Relaxed point defects in Hf3Si21N32 (P-6)

Each is one defect in a periodic cell, named by the atoms that it adds and removes. Nearby atoms may have rearranged, and its site needn't be the most stable one. Unless it was free, the lattice is the bulk crystal's, which may come from another functional.

Si in place of one N atom (Hf9N95Si64, charge +5), loosely relaxed in r2SCAN:
168
Lattice="0 0 -8.8307 7.6932 -13.325 0 -7.6932 -13.325 0" pbc="T T T"
N 3.969 -15.787 -8.828
N -3.664 -15.224 -8.817
N 2.567 -13.395 -8.794
Hf 0.461 -10.521 -8.778
N 2.529 -9.28 -8.8
N 0.873 -24.378 -7.367
N 1.167 -20.203 -7.376
Si -1.45 -18.763 -7.366
Si 1.595 -18.519 -7.374
N -0.002 -17.76 -7.354
N -2.678 -17.507 -7.364
Si -0.159 -16.045 -7.391
N 1.487 -15.477 -7.355
N -6.185 -15.195 -7.378
N 5.2 -13.672 -7.357
Si 2.627 -12.465 -7.353
Si -5.42 -12.079 -7.367
Si 5.47 -11.949 -7.364
Si -2.397 -11.49 -7.371
N -4.038 -11.035 -7.353
Si 3.518 -9.602 -7.378
Si -4.473 -9.35 -7.381
N -2.929 -8.608 -7.366
N 4.928 -8.604 -7.351
N 1.833 -6.402 -7.41
Si -1.089 -5.457 -7.376
N -2.688 -4.722 -7.373
Si 1.831 -4.692 -7.389
N 0.158 -4.268 -7.371
Si -0.089 -2.564 -7.376
N -2.06 -13.27 -7.32
N 3.852 -11.294 -7.343
N 1.071 -11.551 -7.115
Si 0.052 -23.904 -5.896
N -0.311 -22.193 -5.896
N 2.407 -22.236 -5.918
Si -1.882 -21.468 -5.888
Si 1.071 -21.142 -5.908
N -1.62 -19.72 -5.894
N 2.497 -18.127 -5.902
N -5.093 -17.554 -5.908
Si 4.169 -17.54 -5.905
Si -3.478 -17.016 -5.901
N 3.985 -15.792 -5.895
N -3.736 -15.284 -5.896
N -0.834 -15.221 -5.891
Si 2.386 -15.207 -5.886
Si -5.409 -14.726 -5.897
Si 5.294 -14.624 -5.895
Si -2.392 -14.306 -5.894
N 2.394 -13.428 -5.879
N -5.348 -13.003 -5.896
Hf 0.002 -12.938 -5.877
N 6.238 -11.452 -5.892
N -1.482 -11.052 -5.898
N 2.529 -9.34 -5.87
Hf -1.615 -8.594 -5.915
Hf 1.258 -7.47 -5.897
N -0.874 -6.502 -5.921
N -0.897 -2.127 -5.897
Si 0.949 -10.249 -5.757
N 1.075 -11.613 -4.574
N 0.143 -8.992 -4.557
N -2.063 -13.269 -4.468
Si -4.48 -9.339 -4.452
N -2.945 -8.562 -4.501
N 0.873 -24.376 -4.426
N 1.167 -20.204 -4.437
Si -1.45 -18.763 -4.423
Si 1.595 -18.52 -4.43
N -0.002 -17.759 -4.434
N -2.679 -17.507 -4.436
Si -0.157 -16.044 -4.388
N 1.488 -15.473 -4.414
N -6.184 -15.199 -4.417
N 5.194 -13.674 -4.431
Si 2.635 -12.487 -4.385
Si -5.418 -12.074 -4.427
Si 5.472 -11.953 -4.421
Si -2.401 -11.491 -4.424
N 3.852 -11.304 -4.426
N -4.038 -11.023 -4.448
Si 3.536 -9.61 -4.369
N 4.936 -8.607 -4.419
N 1.888 -6.415 -4.419
Si -1.09 -5.465 -4.448
N -2.684 -4.722 -4.44
Si 1.842 -4.695 -4.427
N 0.165 -4.281 -4.438
Si -0.088 -2.572 -4.421
Si 0.047 -23.904 -2.952
N -0.321 -22.191 -2.951
N 2.394 -22.244 -2.987
Si 1.063 -21.142 -2.966
N 2.503 -18.15 -2.963
N -5.069 -17.521 -2.966
Si 4.163 -17.53 -2.963
Si -3.445 -16.956 -2.959
N 3.97 -15.791 -2.961
N -3.664 -15.223 -2.975
Si -5.353 -14.711 -2.954
N -5.347 -12.984 -2.954
N -1.638 -10.892 -2.954
Hf -1.701 -8.4 -2.983
Hf 1.269 -7.595 -2.966
N -0.892 -6.439 -2.975
N -0.906 -2.127 -2.954
Si -1.895 -21.465 -2.935
N -1.62 -19.716 -2.95
N -0.891 -15.385 -2.94
Si 2.376 -15.128 -2.931
Si 5.272 -14.624 -2.95
Si -2.237 -14.26 -2.928
N 2.571 -13.4 -2.938
N 6.236 -11.455 -2.95
Hf 0.433 -10.541 -2.931
N 2.564 -9.3 -2.937
N -3.033 -8.428 -1.554
N 0.873 -24.369 -1.481
N 1.176 -20.212 -1.491
Si -1.45 -18.751 -1.479
Si 1.595 -18.519 -1.487
N 0.006 -17.764 -1.48
N -2.69 -17.509 -1.484
Si -0.139 -16.032 -1.474
N 1.521 -15.504 -1.467
N -6.164 -15.188 -1.483
N 5.217 -13.675 -1.48
N -2.208 -13.259 -1.475
Si 2.597 -12.484 -1.451
Si -5.409 -12.062 -1.481
Si 5.454 -11.949 -1.476
Si -2.409 -11.511 -1.475
N 3.848 -11.304 -1.459
N -4.044 -10.994 -1.481
Si 3.492 -9.617 -1.455
Si -4.504 -9.327 -1.503
N 4.923 -8.614 -1.466
N 1.894 -6.418 -1.521
Si -1.08 -5.429 -1.502
N -2.681 -4.703 -1.491
Si 1.86 -4.694 -1.493
N 0.185 -4.263 -1.491
Si -0.074 -2.553 -1.484
N 1.12 -11.613 -1.419
N -0.008 -8.881 -1.448
Hf -1.77 -8.363 -0.087
Hf 1.251 -7.518 -0.068
Si 0.048 -23.904 -0.008
N -0.319 -22.191 -0.003
N 2.404 -22.237 -0.015
Si -1.893 -21.465 -0.005
Si 1.067 -21.143 -0.015
N -1.62 -19.716 -0.007
N 2.504 -18.15 -0.012
N -5.07 -17.523 -0.018
Si 4.163 -17.527 -0.016
Si -3.448 -16.957 -0.01
N -0.891 -15.386 -0.009
Si 2.374 -15.125 -0.001
Si -5.353 -14.713 -0.012
Si 5.273 -14.621 -0.009
Si -2.236 -14.262 -0.025
N -5.35 -12.986 -0.011
N 6.237 -11.455 -0.004
N -1.626 -10.879 -0.002
N -0.896 -6.426 -0.024
N -0.906 -2.122 -0.013

Si in place of one N atom (Hf9N95Si64, charge -1), loosely relaxed in r2SCAN:
168
Lattice="0 0 -8.8307 7.6932 -13.325 0 -7.6932 -13.325 0" pbc="T T T"
N 2.473 -18.119 -8.824
N -5.131 -17.586 -8.827
N -3.801 -15.29 -8.828
Si -5.445 -14.744 -8.828
N -1.624 -10.97 -8.827
Hf 0.501 -10.614 -8.827
N -0.969 -6.44 -8.83
N 0.918 -24.35 -7.359
N -2.702 -21.95 -7.359
N 1.21 -20.201 -7.358
Si -1.51 -18.819 -7.359
Si 1.558 -18.486 -7.359
N -0.074 -17.852 -7.358
N -2.747 -17.57 -7.359
Si -0.486 -16.169 -7.358
N -6.265 -15.194 -7.359
Si 0.988 -14.63 -7.358
N 5.384 -13.673 -7.359
N -2.321 -13.343 -7.359
Si 2.76 -12.545 -7.359
Si -5.4 -12.086 -7.359
Si 5.55 -11.946 -7.359
Si -2.395 -11.582 -7.359
N 1.308 -11.639 -7.359
N 3.971 -11.293 -7.359
N -4.04 -11.04 -7.358
Si 3.552 -9.639 -7.359
Si -4.455 -9.357 -7.358
N 0.027 -8.901 -7.359
N -2.981 -8.532 -7.359
N 1.817 -6.469 -7.359
Si -1.132 -5.475 -7.359
Si 1.798 -4.775 -7.358
N -2.721 -4.713 -7.359
N 0.135 -4.309 -7.359
Si -0.142 -2.613 -7.359
Si 0.108 -23.883 -5.886
N 2.412 -22.253 -5.887
N -0.273 -22.178 -5.885
Si -1.863 -21.485 -5.883
Si 1.11 -21.133 -5.887
N -1.625 -19.743 -5.876
N 2.473 -18.119 -5.894
N -5.13 -17.585 -5.889
Si 4.148 -17.513 -5.886
Si -3.513 -16.999 -5.875
N 4 -15.797 -5.852
N -3.8 -15.29 -5.891
Si -5.444 -14.744 -5.89
Si 5.273 -14.597 -5.877
Si -2.386 -14.304 -5.866
N -5.398 -13.011 -5.887
N 6.33 -11.45 -5.885
N -1.624 -10.97 -5.89
Hf 0.501 -10.614 -5.891
N 2.643 -9.28 -5.883
Hf -1.676 -8.446 -5.884
Hf 1.274 -7.654 -5.883
N -0.968 -6.44 -5.888
N -0.945 -2.202 -5.882
N -1.189 -15.577 -5.791
Si 2.418 -15.046 -5.798
N 3.01 -13.378 -5.817
N 0.923 -24.35 -4.414
N -2.701 -21.931 -4.409
N 1.204 -20.189 -4.418
Si -1.463 -18.755 -4.414
Si 1.573 -18.479 -4.416
N -0.019 -17.753 -4.414
N -2.776 -17.612 -4.405
Si -0.183 -16.001 -4.412
N 1.489 -15.453 -4.357
N -6.244 -15.202 -4.411
N 5.396 -13.665 -4.396
N -2.31 -13.317 -4.412
Si 2.764 -12.468 -4.396
Si -5.397 -12.089 -4.414
Si 5.557 -11.938 -4.408
N 1.259 -11.679 -4.415
Si -2.399 -11.565 -4.417
N 3.982 -11.259 -4.382
N -4.043 -11.035 -4.415
Si 3.557 -9.606 -4.407
Si -4.459 -9.354 -4.415
N 0.022 -8.906 -4.413
N -2.983 -8.531 -4.415
N 1.829 -6.47 -4.413
Si -1.132 -5.477 -4.417
Si 1.799 -4.779 -4.418
N -2.722 -4.721 -4.414
N 0.139 -4.316 -4.422
Si -0.126 -2.621 -4.417
Si 0.115 -23.875 -2.943
N -0.269 -22.171 -2.944
N 2.412 -22.247 -2.943
Si -1.852 -21.464 -2.943
Si 1.111 -21.124 -2.943
N -1.581 -19.722 -2.943
N 2.487 -18.131 -2.943
N -5.149 -17.568 -2.943
Si 4.151 -17.511 -2.943
Si -3.522 -17.029 -2.943
N 3.982 -15.781 -2.943
N -0.953 -15.406 -2.943
N -3.734 -15.304 -2.944
Si 2.385 -15.08 -2.943
Si -5.403 -14.758 -2.943
Si 5.302 -14.617 -2.943
Si -2.319 -14.298 -2.943
N 2.812 -13.408 -2.944
N -5.379 -13.02 -2.943
N 6.342 -11.443 -2.943
N -1.63 -10.965 -2.943
Hf 0.479 -10.619 -2.943
N 2.631 -9.27 -2.943
Hf -1.68 -8.441 -2.943
Hf 1.263 -7.651 -2.944
N -0.964 -6.439 -2.943
N -0.941 -2.228 -2.944
N 0.923 -24.35 -1.472
N -2.701 -21.93 -1.478
N 1.204 -20.189 -1.469
Si -1.463 -18.755 -1.473
Si 1.573 -18.479 -1.471
N -0.019 -17.753 -1.473
N -2.777 -17.612 -1.481
Si -0.183 -16.001 -1.474
N 1.489 -15.453 -1.529
N -6.244 -15.202 -1.476
N 5.396 -13.665 -1.49
N -2.311 -13.317 -1.475
Si 2.764 -12.467 -1.491
Si -5.397 -12.089 -1.473
Si 5.557 -11.938 -1.478
N 1.259 -11.679 -1.472
Si -2.399 -11.565 -1.469
N 3.982 -11.258 -1.505
N -4.043 -11.035 -1.471
Si 3.557 -9.606 -1.479
Si -4.459 -9.354 -1.471
N 0.023 -8.907 -1.473
N -2.983 -8.531 -1.472
N 1.829 -6.47 -1.474
Si -1.133 -5.477 -1.47
Si 1.799 -4.779 -1.468
N -2.722 -4.721 -1.473
N 0.139 -4.316 -1.465
Si -0.126 -2.621 -1.47
N -1.189 -15.576 -0.095
Si 2.418 -15.045 -0.089
N 3.01 -13.378 -0.071
Si 0.109 -23.883 -0.001
N 2.412 -22.253 0.001
N -0.273 -22.178 -0.003
Si -1.863 -21.485 -0.003
Si 1.11 -21.133 0
N -1.625 -19.743 -0.01
Si 4.148 -17.513 0
Si -3.513 -17 -0.012
N 4 -15.796 -0.033
Si 5.272 -14.597 -0.01
Si -2.386 -14.305 -0.021
N -5.398 -13.011 0
N 6.33 -11.45 -0.001
N 2.643 -9.28 -0.003
Hf -1.676 -8.446 -0.003
Hf 1.274 -7.654 -0.004
N -0.945 -2.202 -0.005

Si in place of one N atom (Hf9N95Si64, charge +2, atomic moments summing to 0.6 μB), loosely relaxed in r2SCAN:
168
Lattice="0 0 -8.8307 7.6932 -13.325 0 -7.6932 -13.325 0" pbc="T T T"
N -5.095 -17.517 -8.83
Si -3.449 -17.012 -8.829
N 4.004 -15.83 -8.827
N -3.656 -15.278 -8.82
Si 2.405 -15.164 -8.83
Si 5.288 -14.645 -8.827
N -0.881 -2.145 -8.827
Si -4.009 -11.06 -8.026
N 1.135 -20.206 -7.357
Si -1.44 -18.773 -7.356
Si 1.597 -18.514 -7.36
N 0.006 -17.787 -7.358
N -2.704 -17.57 -7.356
Si -0.12 -16.048 -7.354
N 1.547 -15.554 -7.356
N 5.29 -13.699 -7.355
Si 2.623 -12.557 -7.353
Si 5.443 -11.972 -7.353
Si -2.039 -11.725 -7.392
N 3.854 -11.336 -7.356
Si 3.495 -9.649 -7.352
Si -4.513 -8.944 -7.391
N -0.004 -8.853 -7.361
N 4.918 -8.626 -7.355
N -3.003 -8.221 -7.373
N 1.881 -6.429 -7.354
Si -1.085 -5.458 -7.359
N -2.679 -4.728 -7.361
Si 1.844 -4.738 -7.353
N 0.178 -4.283 -7.356
Si -0.082 -2.592 -7.35
N 0.707 -24.403 -7.348
N -6.167 -15.225 -7.343
N -2.001 -13.434 -7.349
Si -5.806 -12.285 -7.346
N 1.159 -11.7 -7.347
Si -0.03 -23.888 -5.852
N -0.352 -22.188 -5.88
N 2.364 -22.198 -5.887
Si -1.936 -21.472 -5.882
Si 1.01 -21.128 -5.879
N -1.614 -19.736 -5.885
N 2.518 -18.191 -5.889
Si 4.178 -17.555 -5.889
N -5.087 -17.533 -5.881
Si -3.453 -17.006 -5.884
N 4.003 -15.829 -5.887
N -0.875 -15.466 -5.865
N -3.656 -15.274 -5.892
Si 2.405 -15.165 -5.882
Si -5.331 -14.799 -5.871
Si 5.287 -14.644 -5.881
Si -2.2 -14.33 -5.866
N 2.688 -13.472 -5.88
N -5.454 -13.04 -5.868
N 6.209 -11.465 -5.869
N -1.6 -10.954 -5.89
Hf 0.519 -10.547 -5.876
N 2.576 -9.304 -5.884
Hf -1.67 -8.387 -5.89
Hf 1.27 -7.597 -5.889
N -0.898 -6.413 -5.88
N -0.884 -2.144 -5.879
N -4.07 -11.03 -4.49
N 0.85 -24.37 -4.415
N 1.156 -20.219 -4.41
Si -1.443 -18.775 -4.411
Si 1.601 -18.528 -4.413
N 0.01 -17.796 -4.403
N -2.698 -17.56 -4.412
Si -0.117 -16.056 -4.402
N 1.551 -15.563 -4.41
N -6.161 -15.197 -4.396
N 5.283 -13.704 -4.409
N -2.232 -13.314 -4.421
Si 2.621 -12.549 -4.408
Si -5.443 -12.067 -4.419
Si 5.444 -11.98 -4.401
N 1.164 -11.683 -4.402
Si -2.409 -11.569 -4.444
N 3.859 -11.339 -4.404
Si 3.492 -9.655 -4.41
Si -4.47 -9.329 -4.441
N -0.004 -8.863 -4.408
N 4.927 -8.636 -4.412
N -2.997 -8.516 -4.431
N 1.857 -6.441 -4.414
Si -1.078 -5.443 -4.414
N -2.679 -4.725 -4.418
Si 1.846 -4.748 -4.41
N 0.186 -4.271 -4.412
Si -0.069 -2.577 -4.406
N 2.385 -22.285 -2.95
Si 1.047 -21.158 -2.952
Hf -1.688 -8.388 -2.954
Si 0.021 -23.906 -2.943
N -0.331 -22.204 -2.943
Si -1.918 -21.481 -2.944
N -1.622 -19.741 -2.944
N 2.524 -18.189 -2.948
Si 4.181 -17.556 -2.945
N -5.08 -17.55 -2.944
Si -3.459 -17.001 -2.942
N 4.007 -15.832 -2.94
N -0.885 -15.413 -2.942
N -3.667 -15.272 -2.937
Si 2.41 -15.168 -2.942
Si -5.329 -14.745 -2.938
Si 5.286 -14.647 -2.94
Si -2.242 -14.286 -2.946
N 2.696 -13.478 -2.944
N -5.339 -12.975 -2.928
N 6.247 -11.48 -2.938
N -1.716 -10.938 -2.949
Hf 0.429 -10.584 -2.941
N 2.582 -9.305 -2.943
Hf 1.274 -7.624 -2.941
N -0.92 -6.409 -2.945
N -0.887 -2.144 -2.94
N 0.85 -24.359 -1.456
N 1.108 -20.19 -1.509
Si -1.439 -18.774 -1.478
Si 1.593 -18.511 -1.486
N 0.004 -17.781 -1.482
N -2.703 -17.566 -1.471
Si -0.119 -16.046 -1.48
N 1.551 -15.56 -1.472
N -6.161 -15.224 -1.485
N 5.282 -13.704 -1.468
N -2.223 -13.321 -1.456
Si 2.635 -12.555 -1.477
Si -5.509 -12.116 -1.451
Si 5.449 -11.98 -1.475
N 1.184 -11.685 -1.494
Si -2.3 -11.586 -1.452
N 3.866 -11.337 -1.476
Si 3.498 -9.653 -1.479
Si -4.491 -9.244 -1.463
N 0.016 -8.845 -1.486
N -2.973 -8.557 -1.458
N 4.925 -8.632 -1.475
N 1.875 -6.434 -1.48
Si -1.079 -5.448 -1.475
N -2.679 -4.729 -1.471
Si 1.846 -4.741 -1.477
N 0.183 -4.277 -1.472
Si -0.076 -2.585 -1.474
N -4.065 -11.04 -1.089
N 2.342 -22.085 -0.056
N -1.463 -10.951 -0.052
Si -0.036 -23.88 -0.011
N -0.364 -22.182 -0.003
Si -1.949 -21.471 0
Si 0.962 -21.081 -0.029
N -1.607 -19.737 0
N 2.514 -18.192 -0.006
Si 4.175 -17.557 -0.001
N -0.874 -15.462 -0.013
Si -5.34 -14.853 -0.001
Si -2.201 -14.337 -0.002
N 2.69 -13.471 0
N -5.542 -13.096 -0.016
N 6.213 -11.468 -0.006
Hf 0.616 -10.527 -0.008
N 2.589 -9.294 -0.001
Hf -1.629 -8.395 -0.007
Hf 1.287 -7.577 -0.001
N -0.892 -6.414 -0.009

Si in place of one N atom (Hf9N95Si64, charge +4, atomic moments summing to 0.7 μB), loosely relaxed in r2SCAN:
168
Lattice="0 0 -8.8307 7.6932 -13.325 0 -7.6932 -13.325 0" pbc="T T T"
Si -1.889 -21.469 -8.829
N 3.974 -15.791 -8.829
N -3.666 -15.231 -8.817
N 2.596 -13.411 -8.805
N -1.64 -10.884 -8.829
N 2.533 -9.259 -8.786
Hf 0.431 -10.454 -8.72
N 0.867 -24.384 -7.366
N 1.171 -20.204 -7.38
Si -1.449 -18.764 -7.365
Si 1.596 -18.52 -7.377
N -0.001 -17.761 -7.355
N -2.681 -17.513 -7.363
Si -0.153 -16.043 -7.388
N 1.496 -15.483 -7.353
N -6.186 -15.193 -7.377
N 5.208 -13.672 -7.356
Si 2.614 -12.483 -7.361
Si -5.422 -12.079 -7.366
Si 5.459 -11.946 -7.363
Si -2.406 -11.498 -7.372
N -4.046 -11.035 -7.354
Si 3.515 -9.602 -7.366
Si -4.458 -9.343 -7.387
N -2.923 -8.599 -7.367
N 1.828 -6.405 -7.405
Si -1.09 -5.458 -7.377
N -2.689 -4.718 -7.375
Si 1.828 -4.701 -7.388
N 0.158 -4.266 -7.371
Si -0.089 -2.565 -7.377
N -2.077 -13.279 -7.322
N 3.84 -11.301 -7.343
N 4.938 -8.612 -7.345
N 1.057 -11.648 -7.161
Si 0.05 -23.907 -5.895
N -0.305 -22.194 -5.894
N 2.412 -22.238 -5.924
Si -1.877 -21.472 -5.883
Si 1.08 -21.146 -5.911
N -1.616 -19.722 -5.892
N 2.497 -18.128 -5.905
N -5.095 -17.554 -5.908
Si 4.17 -17.537 -5.908
Si -3.481 -17.018 -5.9
N 3.987 -15.791 -5.895
N -3.734 -15.288 -5.895
N -0.834 -15.232 -5.89
Si 2.389 -15.199 -5.88
Si -5.407 -14.729 -5.897
Si 5.295 -14.623 -5.894
Si -2.388 -14.307 -5.891
N 2.412 -13.43 -5.863
N -5.352 -13.006 -5.896
Hf 0.017 -12.919 -5.889
N 6.233 -11.448 -5.892
N -1.496 -11.068 -5.899
N 2.552 -9.336 -5.857
Hf -1.565 -8.642 -5.935
Hf 1.256 -7.49 -5.892
N -0.876 -6.504 -5.928
N -0.896 -2.128 -5.897
Si 0.921 -10.215 -5.802
N 1.069 -11.571 -4.589
N -2.086 -13.28 -4.46
Si -4.46 -9.34 -4.462
N 0.141 -8.946 -4.498
N -2.922 -8.597 -4.532
Si -1.091 -5.47 -4.457
N 0.867 -24.384 -4.426
N 1.17 -20.204 -4.441
Si -1.45 -18.765 -4.421
Si 1.595 -18.519 -4.433
N -0.002 -17.761 -4.433
N -2.681 -17.513 -4.434
Si -0.156 -16.042 -4.388
N 1.491 -15.481 -4.41
N -6.186 -15.197 -4.417
N 5.207 -13.673 -4.43
Si 2.614 -12.462 -4.385
Si -5.419 -12.076 -4.426
Si 5.468 -11.951 -4.418
Si -2.403 -11.5 -4.42
N 3.855 -11.302 -4.418
N -4.042 -11.03 -4.447
Si 3.538 -9.608 -4.363
N 4.947 -8.61 -4.412
N 1.893 -6.419 -4.426
N -2.685 -4.714 -4.444
Si 1.841 -4.709 -4.427
N 0.166 -4.283 -4.443
Si -0.087 -2.577 -4.422
Si 0.048 -23.906 -2.951
N 2.398 -22.249 -2.999
Si 1.073 -21.147 -2.972
N 2.504 -18.149 -2.966
N -5.074 -17.521 -2.967
Si 4.162 -17.52 -2.968
Si -3.452 -16.962 -2.958
N 3.966 -15.779 -2.963
N -3.667 -15.23 -2.97
Si -5.354 -14.715 -2.954
Si 5.276 -14.62 -2.951
N -5.351 -12.988 -2.954
N -1.639 -10.912 -2.954
Hf -1.674 -8.396 -3.006
Hf 1.261 -7.615 -2.968
N -0.905 -6.419 -2.978
N -0.906 -2.127 -2.956
N -0.315 -22.192 -2.949
Si -1.89 -21.469 -2.929
N -1.617 -19.718 -2.947
N -0.893 -15.389 -2.938
Si 2.372 -15.11 -2.93
Si -2.241 -14.262 -2.927
N 2.548 -13.38 -2.935
N 6.236 -11.453 -2.948
Hf 0.429 -10.519 -2.893
N 2.581 -9.293 -2.927
N -3.033 -8.434 -1.587
N 0.87 -24.375 -1.48
N 1.181 -20.214 -1.496
Si -1.45 -18.753 -1.477
Si 1.597 -18.521 -1.49
N 0.007 -17.767 -1.479
N -2.692 -17.514 -1.482
Si -0.137 -16.032 -1.473
N 1.522 -15.509 -1.467
N -6.166 -15.184 -1.482
N 5.23 -13.674 -1.481
N -2.214 -13.267 -1.472
Si -5.407 -12.064 -1.481
Si 5.451 -11.945 -1.474
Si -2.405 -11.513 -1.474
N 3.851 -11.3 -1.451
N -4.046 -11 -1.484
Si -4.49 -9.327 -1.515
N -0.017 -8.864 -1.479
N 4.931 -8.616 -1.458
N 1.876 -6.41 -1.523
Si -1.083 -5.417 -1.512
N -2.686 -4.691 -1.497
Si 1.854 -4.699 -1.494
N 0.183 -4.252 -1.494
Si -0.075 -2.549 -1.483
Si 2.58 -12.466 -1.438
N 1.136 -11.573 -1.367
Si 3.488 -9.613 -1.442
Hf -1.782 -8.335 -0.1
Hf 1.228 -7.513 -0.07
Si 0.047 -23.907 -0.008
N -0.312 -22.192 -0.002
N 2.41 -22.241 -0.023
Si 1.077 -21.148 -0.02
N -1.615 -19.718 -0.004
N 2.506 -18.151 -0.015
N -5.075 -17.523 -0.016
Si 4.166 -17.526 -0.019
Si -3.453 -16.962 -0.009
N -0.891 -15.392 -0.008
Si 2.38 -15.127 -0.003
Si -5.353 -14.715 -0.01
Si 5.272 -14.618 -0.009
Si -2.238 -14.265 -0.021
N -5.352 -12.989 -0.009
N 6.235 -11.452 -0.001
N -0.91 -6.401 -0.035
N -0.905 -2.118 -0.013
